Relaxed surfaces of Ni8Al5Mn3 (Pm-3m)

Miller indices refer to the conventional cell with roughly a = 5.8 Å. A slab's termination, or an adsorbate's site, needn't be the most stable one. Unless it was free, the lattice is the bulk crystal's, which may come from another functional.

A (110) slab (15 Al, 9 Mn and 24 Ni atoms, net moment 43.6 μB), relaxed in r2SCAN with the first 16 atoms held:
48
Lattice="5.7563 0 0 0 8.1406 0 0 0 24.4756" pbc="T T F"
Al 0 0 11.21
Al 2.878 0 11.21
Ni 1.425 2.015 11.21
Ni 4.331 2.015 11.21
Mn 0 4.07 11.21
Al 2.878 4.07 11.21
Ni 1.425 6.125 11.21
Ni 4.331 6.125 11.21
Ni 1.425 0 13.226
Ni 4.331 0 13.226
Al 0 2.035 13.245
Mn 2.878 2.035 13.245
Al 0 6.105 13.245
Mn 2.878 6.105 13.245
Ni 1.425 4.07 13.265
Ni 4.331 4.07 13.265
Mn 0 0 7.014
Al 0 4.07 7.04
Al 2.878 0 7.123
Al 2.878 4.07 7.111
Ni 1.448 2.068 7.249
Ni 4.308 2.068 7.249
Ni 1.448 6.073 7.249
Ni 4.308 6.073 7.249
Ni 1.404 0 9.194
Ni 4.353 0 9.194
Mn 2.878 2.027 9.187
Al 0 2.052 9.17
Ni 1.436 4.07 9.183
Ni 4.32 4.07 9.183
Al 0 6.088 9.17
Mn 2.878 6.114 9.187
Al 0 4.07 15.234
Mn 0 0 15.256
Al 2.878 0 15.283
Ni 1.428 2.05 15.282
Ni 4.328 2.05 15.282
Al 2.878 4.07 15.303
Ni 1.428 6.091 15.282
Ni 4.328 6.091 15.282
Ni 1.387 0 17.197
Ni 4.369 0 17.197
Ni 1.338 4.07 17.162
Ni 4.418 4.07 17.162
Al 0 2.028 17.393
Mn 2.878 2.046 17.414
Al 0 6.112 17.393
Mn 2.878 6.094 17.414

A (211) slab (25 Al, 15 Mn and 40 Ni atoms, net moment 70.6 μB), relaxed in r2SCAN with the first 24 atoms held:
80
Lattice="8.1406 0 0 0 9.9701 0 0 0 26.0529" pbc="T T F"
Ni 0 2.501 11.84
Mn 0 0 11.863
Al 4.07 0 11.863
Ni 4.07 2.468 11.863
Al 0 4.985 11.863
Al 4.07 4.985 11.863
Ni 0 7.469 11.886
Ni 4.07 7.502 11.863
Ni 2.055 0.823 13.026
Ni 6.086 0.823 13.026
Mn 2.035 3.323 13.038
Mn 6.105 3.323 13.038
Ni 2.015 5.824 13.049
Ni 6.125 5.824 13.049
Al 2.035 8.308 13.038
Al 6.105 8.308 13.038
Al 0 1.662 14.213
Al 4.07 1.662 14.213
Ni 4.07 4.146 14.236
Ni 0 4.179 14.213
Al 0 6.647 14.213
Mn 4.07 6.647 14.213
Ni 0 9.115 14.213
Ni 4.07 9.147 14.19
Al 0 1.554 7.219
Mn 0 6.541 7.174
Ni 0 9.057 7.43
Ni 0 3.987 7.458
Mn 2.119 9.967 8.226
Mn 6.022 9.967 8.226
Al 2.077 4.947 8.29
Al 6.064 4.947 8.29
Ni 1.899 2.496 8.442
Ni 6.242 2.496 8.442
Ni 1.97 7.416 8.443
Ni 6.17 7.416 8.443
Mn 4.07 3.311 9.357
Al 4.07 8.298 9.375
Ni 0 0.777 9.54
Ni 0 5.737 9.541
Ni 4.07 5.828 9.491
Ni 4.07 0.824 9.575
Al 0 3.281 9.617
Al 0 8.257 9.584
Al 2.044 1.657 10.681
Al 6.097 1.657 10.681
Ni 2.046 4.152 10.688
Ni 6.095 4.152 10.688
Mn 2.049 6.634 10.692
Mn 6.092 6.634 10.692
Ni 2.077 9.152 10.678
Ni 6.064 9.152 10.678
Mn 2.051 0.001 15.378
Mn 6.09 0.001 15.378
Ni 2.088 2.487 15.397
Ni 6.053 2.487 15.397
Al 2.04 4.979 15.389
Al 6.101 4.979 15.389
Ni 2.037 7.448 15.404
Ni 6.103 7.448 15.404
Ni 0 0.884 16.504
Mn 0 3.351 16.493
Ni 4.07 5.746 16.543
Ni 0 5.894 16.511
Al 0 8.371 16.496
Ni 4.07 0.834 16.59
Al 4.07 3.315 16.72
Al 4.07 8.3 16.661
Ni 1.977 4.132 17.628
Ni 6.164 4.132 17.628
Ni 1.971 9.173 17.625
Ni 6.169 9.173 17.625
Al 2.044 1.655 17.768
Al 6.097 1.655 17.768
Mn 2.126 6.636 17.857
Mn 6.014 6.636 17.857
Ni 0 7.559 18.641
Ni 0 2.553 18.663
Al 0 0.028 18.829
Al 0 5.034 18.783

A (221) slab (30 Al, 18 Mn and 48 Ni atoms, net moment 86 μB), relaxed in r2SCAN with the first 36 atoms held:
96
Lattice="8.1406 0 0 4.0703 12.2109 0 0 0 25.8113" pbc="T T F"
Ni 8.141 2.042 11.015
Ni 4.07 2.055 10.978
Ni 6.086 8.154 10.996
Ni 10.196 8.154 10.996
Al 2.035 3.392 11.471
Al 6.105 3.392 11.471
Al 4.07 9.497 11.471
Mn 8.141 9.497 11.471
Ni 4.07 4.742 11.927
Ni 6.086 10.841 11.946
Ni 10.196 10.841 11.946
Ni 8.141 4.729 11.965
Al 0 0 12.431
Al 4.07 0 12.431
Mn 2.035 6.105 12.431
Mn 6.105 6.105 12.431
Ni 2.015 1.37 12.915
Ni 6.125 1.37 12.915
Ni 4.07 7.482 12.896
Ni 8.141 7.469 12.934
Mn 4.07 2.714 13.39
Al 8.141 2.714 13.39
Al 6.105 8.819 13.39
Al 10.176 8.819 13.39
Ni 4.07 10.169 13.846
Ni 2.015 4.057 13.865
Ni 6.125 4.057 13.865
Ni 8.141 10.156 13.884
Al 4.07 5.427 14.349
Al 8.141 5.427 14.349
Mn 6.105 11.532 14.349
Mn 10.176 11.532 14.349
Ni 8.141 0.698 14.815
Ni 6.125 6.797 14.834
Ni 10.156 6.797 14.834
Ni 4.07 0.685 14.853
Ni 8.141 3.542 7.402
Ni 4.07 3.552 7.434
Al 2.032 4.826 7.64
Al 6.108 4.826 7.64
Mn 4.07 10.812 7.643
Al 8.141 10.848 7.721
Ni 8.141 6.068 8.241
Ni 2.055 0 8.262
Ni 6.085 0 8.262
Ni 4.07 6.032 8.255
Mn 6.097 7.514 8.449
Mn 10.184 7.514 8.449
Al 4.07 1.363 8.518
Al 8.141 1.365 8.545
Ni 2.056 2.703 9.022
Ni 6.085 2.703 9.022
Ni 8.141 8.812 9.131
Ni 4.07 8.815 9.193
Al 6.118 10.143 9.479
Al 10.164 10.143 9.479
Al 4.07 4.074 9.621
Mn 8.141 4.07 9.598
Ni 4.07 11.501 10.037
Ni 2.046 5.446 10.059
Ni 6.094 5.446 10.059
Ni 8.141 11.543 10.06
Mn 2.033 0.688 10.525
Mn 6.108 0.688 10.525
Al 4.07 6.784 10.519
Al 8.141 6.79 10.526
Al 2.046 2.036 15.29
Al 6.094 2.036 15.29
Mn 4.07 8.126 15.284
Al 8.141 8.127 15.285
Ni 8.141 3.33 15.729
Ni 4.07 3.36 15.752
Ni 6.123 9.489 15.784
Ni 10.159 9.489 15.784
Mn 2.033 4.741 16.221
Mn 6.108 4.741 16.221
Al 4.07 10.901 16.318
Al 8.141 10.884 16.335
Ni 2.071 0.059 16.684
Ni 6.069 0.059 16.684
Ni 4.07 6.133 16.801
Ni 8.141 6.155 16.783
Al 6.099 7.447 17.316
Al 10.182 7.447 17.316
Al 4.07 1.308 17.352
Mn 8.141 1.276 17.392
Ni 4.07 8.801 17.529
Ni 8.141 8.785 17.51
Ni 2.067 2.702 17.581
Ni 6.074 2.702 17.581
Al 4.07 4.019 18.148
Al 8.141 3.981 18.117
Mn 6.087 10.229 18.153
Mn 10.194 10.229 18.153
Ni 2.023 5.254 18.416
Ni 6.118 5.254 18.416

A (210) slab (20 Al, 12 Mn and 32 Ni atoms, net moment 59.7 μB), relaxed in r2SCAN with the first 28 atoms held:
64
Lattice="5.7563 0 0 0 12.8714 0 0 0 24.5771" pbc="T T F"
Ni 1.425 1.937 10.339
Ni 4.331 1.937 10.339
Ni 1.425 8.385 10.364
Ni 4.331 8.385 10.364
Al 0 3.861 11.001
Mn 2.878 3.861 11.001
Al 0 10.297 11.001
Al 2.878 10.297 11.001
Ni 1.425 12.209 11.639
Ni 4.331 12.209 11.639
Ni 1.425 5.786 11.664
Ni 4.331 5.786 11.664
Mn 0 1.287 12.289
Al 2.878 1.287 12.289
Al 0 7.723 12.289
Mn 2.878 7.723 12.289
Ni 1.425 3.237 12.938
Ni 4.331 3.237 12.938
Ni 1.425 9.66 12.913
Ni 4.331 9.66 12.913
Al 0 5.149 13.576
Al 2.878 5.149 13.576
Al 0 11.584 13.576
Mn 2.878 11.584 13.576
Ni 1.425 0.637 14.238
Ni 4.331 0.637 14.238
Ni 1.425 7.06 14.213
Ni 4.331 7.06 14.213
Mn 0 11.642 7.143
Al 2.878 11.763 7.31
Ni 1.403 0.684 7.926
Ni 4.353 0.684 7.926
Ni 1.416 6.988 7.95
Ni 4.341 6.988 7.95
Al 0 2.643 8.3
Mn 2.878 8.957 8.289
Al 2.878 2.601 8.406
Al 0 8.94 8.358
Ni 1.419 4.466 9.096
Ni 4.337 4.466 9.096
Ni 1.411 10.892 9.081
Ni 4.345 10.892 9.081
Mn 0 6.406 9.74
Al 2.878 6.387 9.737
Al 0 12.865 9.745
Mn 2.878 0.002 9.752
Al 0 2.594 14.821
Mn 0 9.037 14.818
Al 2.878 9.042 14.836
Mn 2.878 2.611 14.871
Ni 1.378 4.518 15.434
Ni 4.378 4.518 15.434
Ni 1.436 11.04 15.547
Ni 4.321 11.04 15.547
Al 2.878 0.099 16.207
Al 0 6.401 16.213
Al 0 0.043 16.283
Mn 2.878 6.361 16.254
Ni 1.383 1.981 16.627
Ni 4.373 1.981 16.627
Ni 1.42 8.365 16.65
Ni 4.336 8.365 16.65
Al 0 10.159 17.317
Mn 2.878 10.223 17.444
